Relaxed structures from a DFT study of these cases:
- an O vacancy with added Cl near the interface of orthorhombic Hf0.5Zr0.5O2(100) on amorphous SiO2
- an O vacancy near the interface of orthorhombic Hf0.5Zr0.5O2(100) on amorphous SiO2

They can include metastable forms and reference structures, such as a clean host or a free molecule. Learned potentials proposed many of the starting structures, and made any amorphous part.

A periodic cell (ClHf25O173Si37Zr25, charge +2, net moment 1 μB), relaxed in r2SCAN:
261
Lattice="11.3069 0 0 0.0483 11.343 0 0 0 25.8547" pbc="T T T"
O 11.168 10.276 0.03
O 2.813 6.001 0.056
O 6.727 1.093 0.158
O 4.697 7.793 0.237
O 9.295 1.911 0.307
O 0.321 6.771 0.287
O 7.148 8.822 0.277
O 2.432 10.864 0.338
O 4.845 4.176 0.424
Zr 9.086 4.142 0.947
Hf 1.045 4.958 0.935
Zr 2.42 1.859 0.961
Zr 4.597 5.936 1.247
Zr 11.306 8.601 1.173
Zr 6.85 10.737 1.271
Hf 10.471 0.621 1.429
Hf 5.893 2.821 1.354
Hf 8.212 7.424 1.385
Hf 3.635 9.539 1.353
O 8.801 10.741 1.718
O 4.253 1.598 1.798
O 10.896 3.709 1.841
O 6.539 6.248 1.833
O 1.938 8.447 1.75
O 2.013 3.438 2.448
O 7.678 3.353 2.431
O 0.947 1.101 2.473
O 9.911 7.951 2.544
O 5.362 10.144 2.484
O 3.197 5.621 2.617
O 8.859 5.647 2.58
O 6.501 1.067 2.737
O 11.051 10.246 2.677
O 4.17 7.971 2.751
O 0.691 6.178 2.914
O 5.284 4.02 3.035
O 7.492 8.68 2.99
O 3.033 10.737 3.029
O 9.791 1.624 3.113
Zr 0.256 2.879 3.627
Zr 7.037 5.141 3.646
Zr 2.404 7.342 3.623
Zr 4.666 0.592 3.681
Zr 9.269 9.72 3.715
Hf 7.964 1.85 4.018
Hf 3.423 4.113 4.005
Hf 10.288 6.334 4.006
Hf 5.68 8.608 4.027
Hf 1.241 10.92 4
O 3.479 2.017 4.463
O 10.326 4.269 4.51
O 5.829 6.556 4.494
O 1.25 8.822 4.469
O 8.07 11.125 4.516
O 0.504 1.314 5.051
O 7.293 3.589 5.067
O 2.753 5.846 5.105
O 9.568 8.121 5.053
O 5.056 10.378 5.076
O 1.675 3.587 5.24
O 8.468 5.857 5.223
O 6.147 1.337 5.308
O 3.954 8.11 5.319
O 10.725 10.413 5.258
O 4.66 4.277 5.725
O 0.189 6.55 5.706
O 6.961 8.849 5.713
O 2.468 11.104 5.726
O 9.162 2.039 5.765
Zr 2.313 1.837 6.303
Zr 9.101 4.112 6.3
Zr 4.569 6.369 6.309
Zr 0.069 8.655 6.272
Zr 6.834 10.938 6.296
Hf 10.38 0.663 6.612
Hf 8.116 7.439 6.6
Hf 3.652 9.708 6.646
Hf 5.85 2.922 6.671
Hf 1.357 5.161 6.661
O 6.423 6.252 7.124
O 1.916 8.591 7.148
O 8.681 10.861 7.136
O 4.138 1.756 7.207
O 10.95 3.999 7.17
O 0.837 1.154 7.624
O 9.883 7.975 7.642
O 7.621 3.461 7.729
O 3.13 5.696 7.712
O 5.414 10.271 7.729
O 11.038 10.239 7.814
O 6.53 1.194 7.95
O 8.768 5.707 7.85
O 4.269 8.016 7.906
O 1.997 3.422 7.956
O 7.496 8.575 8.344
O 9.777 1.753 8.431
O 5.229 3.984 8.429
O 0.744 6.294 8.352
O 3.066 10.846 8.403
Zr 9.16 9.783 8.827
Zr 6.926 5.258 8.941
Zr 2.498 7.466 8.898
Zr 4.762 0.675 8.99
Zr 0.185 2.909 8.964
Hf 1.221 10.863 9.144
Hf 10.199 6.413 9.179
Hf 7.934 1.969 9.328
Hf 5.679 8.746 9.347
Hf 3.42 4.082 9.381
O 5.684 6.654 9.713
O 1.177 8.802 9.686
O 10.289 4.356 9.811
O 8.176 11.28 9.899
O 3.53 1.999 10.021
O 0.64 1.242 10.155
O 9.548 8.19 10.226
O 2.72 5.869 10.294
O 10.634 10.462 10.304
O 7.316 3.73 10.416
O 8.402 5.999 10.421
O 5.08 10.516 10.395
O 6.184 1.504 10.597
O 3.907 8.28 10.578
O 1.611 3.575 10.665
O 11.241 6.53 11.03
O 7.004 8.976 10.986
O 9.158 2.211 11.144
O 4.679 4.342 11.054
O 2.238 10.858 11.129
Zr 11.204 8.752 11.316
Zr 2.207 1.558 11.546
Zr 9.051 4.304 11.52
Zr 4.443 6.451 11.498
Hf 10.071 0.489 11.688
Zr 6.842 11.021 11.658
Hf 1.229 5.277 11.893
Hf 8.201 7.558 11.887
Hf 5.927 3.073 12.08
O 6.382 6.385 12.187
Hf 3.629 9.792 12.311
Cl 1.881 7.97 12.418
O 10.889 3.968 12.531
O 8.563 11.109 12.574
O 0.303 1.464 12.664
O 3.607 0.711 12.893
O 3.099 5.658 12.924
O 9.896 8.177 12.899
O 11.036 10.277 12.88
O 8.784 5.811 13.021
O 6.2 1.29 13.105
O 7.456 3.819 13.225
O 4.645 7.79 13.205
O 5.408 10.366 13.206
O 1.924 3.181 13.312
Si 0.293 2.863 13.466
O 4.515 3.246 13.545
Si 6.11 7.236 13.625
O 7.325 8.252 13.598
Si 4.968 0.511 13.826
O 0.868 5.72 13.864
Si 10.415 9.264 14.027
Si 7.811 5.146 14.174
O 2.813 9.807 14.152
Si 3.192 3.411 14.423
Si 2.354 6.002 14.414
O 6.467 5.991 14.64
O 0.401 8.714 14.805
O 11.016 2.632 14.9
O 9.298 9.614 15.137
O 2.598 7.367 15.226
Si 1.98 8.882 15.186
O 2.96 4.767 15.265
O 4.896 0.679 15.434
O 2.903 2.22 15.483
O 8.692 4.955 15.5
O 0.396 0.228 15.999
Si 11.07 1.691 16.224
Si 4.165 1.795 16.405
O 9.547 7.328 16.398
O 5.07 3.152 16.538
O 9.523 1.491 16.639
Si 9.278 8.92 16.629
Si 9.439 5.747 16.719
O 1.892 9.514 16.685
O 10.832 4.967 16.999
Si 0.634 10.423 17.161
O 0.569 2.568 17.312
O 7.519 3.062 17.297
O 7.86 9.148 17.428
O 10.549 9.593 17.403
Si 6.069 3.594 17.74
O 3.743 1.362 17.907
Si 8.705 2.15 17.869
Si 11.113 3.776 18.08
O 6.143 5.174 18.109
O 8.69 5.58 18.125
O 0.974 11.202 18.536
O 8.044 0.962 18.725
O 9.759 3.086 18.684
Si 7.124 8.921 18.893
Si 7.372 5.815 18.995
O 5.588 2.789 19.057
O 5.505 9.082 19.174
O 0.739 4.317 19.251
O 7.339 7.384 19.293
Si 4.306 1.859 19.368
O 1.328 6.907 19.673
O 7.838 9.949 19.916
Si 8.475 0.063 19.992
Si 0.348 10.914 20.001
O 10.107 11.271 20.015
O 4.786 0.561 20.174
Si 1.146 5.426 20.313
O 0.541 9.345 20.262
O 3.326 2.664 20.399
O 7.475 5.054 20.41
O 3.11 8.744 20.416
Si 1.597 8.202 20.617
Si 4.723 8.812 20.591
O 2.553 5.062 20.999
O 1.005 0.463 21.135
O 5.058 4.436 21.209
O 8.035 0.854 21.309
O 5.22 7.452 21.329
Si 3.568 3.909 21.443
O 0.038 5.524 21.506
Si 4.724 0.162 21.744
Si 6.582 4.625 21.679
O 5.09 9.933 21.707
O 7.188 3.247 22.242
O 1.211 7.778 22.155
O 3.286 0.416 22.384
Si 7.261 1.656 22.438
Si 1.711 0.654 22.555
O 5.784 1.023 22.607
O 6.535 5.786 22.827
Si 0.402 6.481 22.757
Si 5.462 7 22.861
O 3.43 3.633 23.048
O 1.413 2.126 23.169
O 4.056 6.544 23.538
O 1.532 5.81 23.715
O 10.402 6.745 23.662
O 1.236 10.916 23.667
O 8.126 1.441 23.798
O 6.024 8.214 23.8
Si 2.529 2.838 24.137
Si 2.72 6.644 24.428
O 2.295 8.218 24.784
O 3.322 1.729 24.997
Si 1.121 11.101 25.25
Si 7.926 1.934 25.289
Si 10.167 6.452 25.253
Si 5.745 8.728 25.288
O 1.877 3.572 25.505
O 10.653 4.79 25.52
O 7.414 3.432 25.652
O 5.155 10.187 25.717
O 0.597 1.226 25.796
O 8.62 5.919 25.812
O 9.671 8.007 25.844

A periodic cell (ClHf25O173Si37Zr25, charge +3), relaxed in r2SCAN:
261
Lattice="11.3069 0 0 0.0483 11.343 0 0 0 25.8547" pbc="T T T"
O 9.706 7.981 0.001
O 11.194 10.276 0.043
O 2.869 5.998 0.103
O 6.725 1.089 0.155
O 4.931 7.675 0.247
O 9.297 1.914 0.307
O 0.362 6.795 0.312
O 7.266 8.85 0.25
O 2.467 10.949 0.328
O 4.868 4.163 0.388
Zr 2.379 1.852 0.999
Zr 9.098 4.122 0.972
Hf 1.098 5.003 1.033
Hf 3.6 9.379 1.146
Zr 11.305 8.622 1.207
Hf 5.894 2.797 1.344
Zr 4.645 5.875 1.312
Zr 6.834 10.717 1.259
Hf 10.45 0.62 1.435
Hf 8.221 7.406 1.401
O 8.791 10.749 1.73
O 4.229 1.617 1.778
O 10.915 3.703 1.841
O 6.597 6.202 1.847
O 1.886 8.466 1.855
O 7.663 3.336 2.433
O 5.317 10.1 2.409
O 0.925 1.093 2.467
O 2.007 3.406 2.458
O 3.124 5.592 2.601
O 8.886 5.62 2.586
O 9.9 7.941 2.552
O 6.463 1.049 2.729
O 4.163 7.914 2.682
O 11.032 10.243 2.687
O 0.672 6.156 2.923
O 5.256 4.081 2.98
O 7.476 8.671 2.969
O 3.005 10.719 2.985
O 9.774 1.628 3.11
Zr 4.606 0.537 3.634
Zr 0.23 2.861 3.648
Zr 2.42 7.342 3.643
Zr 7.05 5.129 3.66
Zr 9.255 9.712 3.725
Hf 7.934 1.827 4.022
Hf 3.412 4.096 4.011
Hf 10.281 6.324 4.027
Hf 5.654 8.6 3.985
Hf 1.249 10.893 3.99
O 3.479 2.004 4.448
O 10.317 4.259 4.519
O 5.809 6.544 4.468
O 1.236 8.807 4.486
O 8.054 11.112 4.508
O 0.499 1.291 5.046
O 5.046 10.355 5.044
O 7.277 3.569 5.063
O 2.747 5.826 5.107
O 9.552 8.108 5.057
O 1.666 3.57 5.24
O 8.456 5.843 5.224
O 6.143 1.317 5.312
O 3.927 8.097 5.277
O 10.707 10.398 5.261
O 4.66 4.264 5.711
O 0.182 6.539 5.714
O 6.94 8.828 5.688
O 2.473 11.094 5.709
O 9.156 2.027 5.755
Zr 2.306 1.821 6.299
Zr 9.091 4.094 6.309
Zr 4.561 6.358 6.298
Zr 0.053 8.647 6.28
Zr 6.817 10.919 6.288
Hf 10.371 0.65 6.609
Hf 8.098 7.433 6.599
Hf 3.642 9.695 6.636
Hf 5.84 2.9 6.668
Hf 1.351 5.147 6.666
O 6.411 6.238 7.113
O 1.91 8.583 7.143
O 8.667 10.85 7.126
O 4.126 1.747 7.203
O 10.939 3.99 7.171
O 0.83 1.143 7.623
O 9.866 7.966 7.642
O 7.611 3.445 7.725
O 3.126 5.686 7.707
O 5.396 10.261 7.714
O 8.753 5.696 7.847
O 11.028 10.232 7.814
O 4.266 8.004 7.884
O 6.514 1.183 7.953
O 1.986 3.414 7.954
O 0.738 6.288 8.349
O 7.477 8.574 8.335
O 9.766 1.741 8.427
O 5.219 3.973 8.424
O 3.055 10.833 8.391
Zr 9.148 9.783 8.824
Zr 6.913 5.242 8.936
Zr 2.491 7.459 8.892
Zr 4.749 0.666 8.989
Zr 0.175 2.9 8.965
Hf 1.213 10.86 9.145
Hf 10.191 6.403 9.172
Hf 7.922 1.957 9.328
Hf 5.663 8.739 9.339
Hf 3.413 4.072 9.378
O 5.679 6.649 9.707
O 1.17 8.798 9.68
O 10.281 4.349 9.805
O 8.149 11.266 9.887
O 3.518 1.991 10.013
O 0.624 1.237 10.163
O 9.536 8.183 10.218
O 2.714 5.864 10.29
O 10.62 10.46 10.301
O 7.31 3.722 10.415
O 8.395 5.99 10.414
O 5.073 10.507 10.39
O 6.173 1.5 10.603
O 3.896 8.272 10.565
O 1.605 3.571 10.66
O 11.233 6.529 11.023
O 6.994 8.963 10.987
O 9.153 2.203 11.14
O 4.673 4.337 11.051
O 2.233 10.859 11.123
Zr 11.195 8.748 11.308
Zr 2.201 1.561 11.548
Zr 9.048 4.296 11.515
Zr 4.436 6.443 11.49
Hf 10.082 0.491 11.693
Zr 6.834 11.024 11.661
Hf 1.226 5.279 11.888
Hf 8.203 7.543 11.861
Hf 5.925 3.074 12.089
O 6.376 6.38 12.187
Hf 3.619 9.796 12.306
Cl 1.873 7.973 12.414
O 10.889 3.973 12.517
O 8.561 11.11 12.563
O 0.302 1.469 12.68
O 3.602 0.715 12.888
O 3.094 5.669 12.923
O 9.879 8.182 12.888
O 11.034 10.274 12.873
O 8.785 5.817 13.013
O 6.196 1.29 13.112
O 7.458 3.824 13.232
O 4.64 7.792 13.2
O 5.398 10.367 13.204
O 1.926 3.195 13.305
Si 0.295 2.879 13.466
O 4.515 3.256 13.55
Si 6.101 7.235 13.616
O 7.306 8.274 13.58
Si 4.959 0.512 13.829
O 0.862 5.727 13.859
Si 10.402 9.265 14.019
O 2.796 9.812 14.141
Si 7.826 5.151 14.176
Si 3.189 3.421 14.425
Si 2.346 6.013 14.416
O 6.491 6.015 14.646
O 0.386 8.717 14.802
O 11.019 2.693 14.904
O 9.278 9.613 15.122
O 2.584 7.381 15.227
Si 1.964 8.895 15.185
O 2.956 4.779 15.264
O 4.877 0.676 15.436
O 2.893 2.229 15.48
O 8.716 4.974 15.499
O 0.393 0.277 15.954
Si 11.073 1.739 16.218
Si 4.147 1.794 16.408
O 9.558 7.351 16.418
O 5.058 3.146 16.547
O 9.527 1.527 16.631
Si 9.277 8.945 16.627
Si 9.447 5.768 16.727
O 1.873 9.554 16.673
O 10.839 5.002 17.038
Si 0.621 10.484 17.128
O 0.57 2.607 17.319
O 7.509 3.065 17.311
O 7.856 9.155 17.426
O 10.535 9.657 17.38
Si 6.054 3.581 17.754
O 3.718 1.357 17.908
Si 8.707 2.162 17.87
Si 11.111 3.8 18.11
O 6.12 5.16 18.133
O 8.667 5.592 18.116
O 0.945 11.319 18.479
O 8.071 0.954 18.718
O 9.751 3.104 18.693
Si 7.137 8.933 18.897
Si 7.353 5.814 18.997
O 5.574 2.761 19.064
O 5.526 9.117 19.193
O 0.712 4.324 19.31
O 7.324 7.386 19.286
Si 4.276 1.851 19.372
O 1.302 6.92 19.652
O 7.892 9.939 19.913
Si 8.501 0.066 19.993
Si 0.374 10.968 19.951
O 0.58 9.387 20.072
O 10.137 11.318 20.062
O 4.73 0.551 20.192
Si 1.186 5.451 20.326
O 3.3 2.671 20.398
O 7.482 5.065 20.416
O 3.124 8.739 20.396
Si 1.587 8.246 20.543
Si 4.732 8.823 20.598
O 2.652 5.134 20.905
O 1.081 0.438 21.114
O 5.094 4.364 21.235
O 8.029 0.844 21.304
O 5.242 7.459 21.329
Si 3.573 3.932 21.413
O 0.184 5.534 21.609
Si 6.609 4.61 21.691
O 5.078 9.938 21.732
Si 4.725 0.17 21.766
O 1.113 7.942 22.077
O 7.253 3.251 22.256
Si 7.281 1.656 22.438
O 3.31 0.446 22.462
Si 1.724 0.64 22.559
O 5.792 1.051 22.6
O 6.534 5.771 22.833
Si 0.459 6.623 22.773
Si 5.51 7.026 22.864
O 3.331 3.72 23.019
O 1.398 2.103 23.193
O 4.11 6.691 23.613
O 10.419 6.772 23.657
O 1.23 10.907 23.664
O 8.136 1.421 23.802
O 1.615 6.186 23.811
O 6.182 8.217 23.759
Si 2.487 2.894 24.117
Si 2.832 6.915 24.586
O 3.364 1.849 25.003
Si 10.209 6.446 25.234
O 2.644 8.421 25.182
Si 1.129 11.109 25.245
Si 7.928 1.929 25.286
Si 5.876 8.682 25.253
O 1.836 3.605 25.496
O 10.709 4.814 25.551
O 5.2 10.111 25.646
O 7.424 3.428 25.657
O 0.592 1.236 25.783
O 8.668 5.9 25.811

A periodic cell (ClHf25O173Si37Zr25, charge +1), relaxed in r2SCAN:
261
Lattice="11.3069 0 0 0.0483 11.343 0 0 0 25.8547" pbc="T T T"
O 11.17 10.26 0.004
O 6.713 1.051 0.143
O 2.85 5.991 0.19
O 4.924 7.63 0.218
O 7.241 8.818 0.234
O 9.289 1.872 0.275
O 0.308 6.752 0.327
O 4.854 4.096 0.398
O 2.427 10.902 0.356
Zr 2.412 1.826 0.93
Zr 9.09 4.104 0.934
Hf 1.066 4.941 0.918
Hf 3.536 9.281 1.046
Zr 11.28 8.598 1.166
Hf 5.898 2.76 1.349
Zr 4.633 5.821 1.295
Zr 6.818 10.675 1.252
Hf 10.453 0.598 1.412
Hf 8.215 7.389 1.392
O 8.784 10.723 1.721
O 4.24 1.573 1.759
O 10.895 3.668 1.812
O 6.583 6.181 1.853
O 1.844 8.422 1.866
O 0.927 1.079 2.441
O 7.68 3.306 2.419
O 2.015 3.407 2.42
O 5.309 10.074 2.394
O 9.905 7.913 2.548
O 8.883 5.6 2.585
O 4.149 7.908 2.646
O 6.476 1.009 2.729
O 3.221 5.576 2.688
O 11.026 10.223 2.656
O 0.696 6.097 2.948
O 5.282 4.004 3.003
O 7.474 8.663 2.953
O 2.998 10.703 3.012
O 9.779 1.598 3.099
Zr 4.587 0.495 3.603
Zr 0.253 2.842 3.597
Zr 7.048 5.106 3.644
Zr 2.409 7.315 3.607
Zr 9.261 9.684 3.699
Hf 5.635 8.582 3.946
Hf 7.942 1.799 3.999
Hf 3.416 4.064 4.02
Hf 10.296 6.289 4.007
Hf 1.24 10.868 3.952
O 3.465 1.968 4.438
O 10.312 4.22 4.501
O 5.816 6.519 4.468
O 1.209 8.775 4.467
O 8.08 11.087 4.512
O 0.497 1.272 5.019
O 5.045 10.325 5.022
O 7.291 3.543 5.054
O 2.731 5.805 5.14
O 9.558 8.082 5.051
O 1.662 3.551 5.236
O 8.46 5.818 5.24
O 3.943 8.066 5.244
O 10.695 10.378 5.241
O 6.171 1.283 5.313
O 4.682 4.248 5.707
O 6.952 8.802 5.664
O 2.439 11.059 5.699
O 9.151 2.004 5.76
O 0.139 6.488 5.755
Zr 2.276 1.779 6.27
Zr 9.115 4.072 6.283
Zr 4.562 6.335 6.272
Zr 0.056 8.624 6.255
Zr 6.863 10.872 6.272
Hf 10.355 0.606 6.591
Hf 5.878 2.872 6.623
Hf 8.116 7.431 6.599
Hf 3.611 9.659 6.584
Hf 1.346 5.124 6.663
O 1.93 8.453 7.033
O 4.131 1.752 7.14
O 6.425 6.22 7.122
O 10.946 3.938 7.156
O 8.679 10.816 7.169
O 0.789 1.146 7.613
O 5.372 10.241 7.645
O 7.635 3.436 7.718
O 3.136 5.624 7.704
O 9.886 7.956 7.658
O 11.058 10.209 7.787
O 6.515 1.172 7.945
O 1.991 3.377 7.926
O 8.787 5.708 7.899
O 4.252 7.976 7.87
O 7.464 8.568 8.315
O 3.014 10.833 8.332
O 9.749 1.704 8.448
O 5.262 3.957 8.41
O 0.718 6.208 8.465
Zr 4.693 0.649 8.87
Zr 0.177 2.832 8.914
Zr 6.957 5.203 8.91
Zr 2.429 7.465 8.881
Zr 9.273 9.732 8.916
Hf 5.667 8.726 9.214
Hf 1.164 10.758 9.214
Hf 7.927 1.915 9.322
Hf 3.439 4.071 9.264
Hf 10.162 6.448 9.253
O 1.247 8.813 9.521
O 5.701 6.629 9.701
O 10.264 4.268 9.775
O 3.518 2.009 9.884
O 8.082 11.246 9.923
O 0.599 1.215 10.214
O 9.478 8.12 10.187
O 2.722 5.817 10.289
O 5.071 10.487 10.272
O 10.602 10.478 10.335
O 7.382 3.677 10.424
O 8.362 5.935 10.475
O 6.109 1.525 10.578
O 1.613 3.55 10.608
O 3.855 8.21 10.601
O 6.894 8.977 10.923
O 4.687 4.302 11.034
O 2.387 10.89 11.122
O 9.174 2.146 11.252
Zr 4.505 6.407 11.421
Zr 2.308 1.566 11.473
Zr 9.204 4.287 11.507
O 10.879 6.12 11.463
Zr 6.698 11.053 11.512
Hf 10.273 0.497 11.701
Hf 8.129 7.649 11.684
Hf 1.334 5.167 11.79
Hf 6.006 3.111 12.052
Cl 1.36 8.04 12.072
O 6.422 6.383 12.209
Hf 3.506 9.586 12.226
O 10.948 3.919 12.632
O 8.416 10.901 12.63
O 0.556 1.497 12.663
O 9.615 8.618 12.821
O 3.04 5.809 12.864
O 3.605 1.134 12.96
O 6.229 1.306 13.088
O 5.176 10.461 13.065
O 7.563 3.985 13.172
O 8.926 6.053 13.226
O 4.616 7.777 13.158
O 2.024 3.407 13.289
Si 0.457 2.849 13.498
Zr 10.79 7.143 13.542
O 7.239 8.394 13.501
O 10.667 10.896 13.456
O 4.704 3.483 13.598
Si 6.111 7.304 13.586
Si 9.347 10.024 13.662
Si 4.915 0.602 13.764
O 0.915 5.775 14.001
O 2.613 9.79 13.995
Si 7.828 5.248 14.197
Si 3.327 3.52 14.39
Si 2.486 6.095 14.398
O 6.515 6.123 14.67
O 0.318 8.45 14.73
O 11.188 2.695 14.94
Si 1.855 8.88 15.087
O 3.108 4.886 15.239
O 2.676 7.46 15.184
O 8.896 9.741 15.183
O 4.879 0.72 15.39
O 2.942 2.345 15.441
O 8.678 4.936 15.533
O 0.394 0.307 16.028
O 9.515 7.329 16.157
Si 11.104 1.769 16.257
Si 4.169 1.841 16.371
O 5.08 3.191 16.544
O 9.53 1.623 16.601
Si 9.162 8.923 16.556
O 1.767 9.521 16.575
Si 9.39 5.784 16.731
O 10.787 5.035 17.064
Si 0.55 10.442 17.108
O 7.514 3.145 17.309
O 10.453 9.603 17.272
O 0.556 2.635 17.393
O 7.809 8.965 17.48
Si 6.053 3.627 17.766
O 3.724 1.385 17.86
Si 8.69 2.208 17.852
O 8.634 5.776 18.125
Si 11.077 3.832 18.151
O 6.117 5.203 18.168
O 0.907 11.176 18.502
O 8.03 0.979 18.648
O 9.705 3.148 18.712
O 5.582 2.767 19.044
Si 7.062 8.879 18.954
Si 7.336 5.842 19.069
O 5.44 9.034 19.181
Si 4.282 1.85 19.338
O 0.662 4.358 19.349
O 7.277 7.382 19.498
O 1.276 6.915 19.708
Si 8.423 0.098 19.944
O 7.764 9.996 19.88
Si 0.287 10.91 19.973
O 10.052 11.292 19.97
O 4.752 0.54 20.128
O 0.436 9.332 20.177
O 3.301 2.66 20.358
O 7.504 4.987 20.418
Si 1.171 5.449 20.392
O 3.031 8.799 20.388
Si 1.522 8.243 20.611
Si 4.641 8.791 20.603
O 2.642 5.098 20.919
O 0.956 0.428 21.116
O 7.993 0.911 21.245
O 5.089 4.351 21.187
Si 3.576 3.897 21.413
O 5.081 7.424 21.353
Si 4.691 0.155 21.707
Si 6.588 4.596 21.698
O 0.186 5.514 21.676
O 5.056 9.926 21.686
O 1.128 7.907 22.148
O 3.25 0.424 22.321
O 7.204 3.245 22.305
Si 7.238 1.646 22.437
Si 1.678 0.647 22.534
O 5.752 1.029 22.554
O 6.497 5.782 22.798
Si 0.459 6.597 22.857
Si 5.424 6.999 22.884
O 3.382 3.645 23.006
O 1.383 2.127 23.12
O 1.228 10.913 23.649
O 4.076 6.614 23.676
O 10.395 6.768 23.683
O 6.127 8.207 23.727
O 8.097 1.365 23.782
O 1.598 6.148 23.896
Si 2.499 2.834 24.105
Si 2.813 6.907 24.68
O 3.291 1.709 24.937
O 2.638 8.444 25.151
Si 5.856 8.658 25.238
Si 1.126 11.09 25.237
Si 7.913 1.886 25.275
Si 10.168 6.429 25.267
O 1.862 3.57 25.459
O 10.659 4.774 25.501
O 7.418 3.39 25.627
O 5.186 10.085 25.621
O 0.579 1.216 25.763
O 8.62 5.886 25.813
O 9.664 7.979 25.848
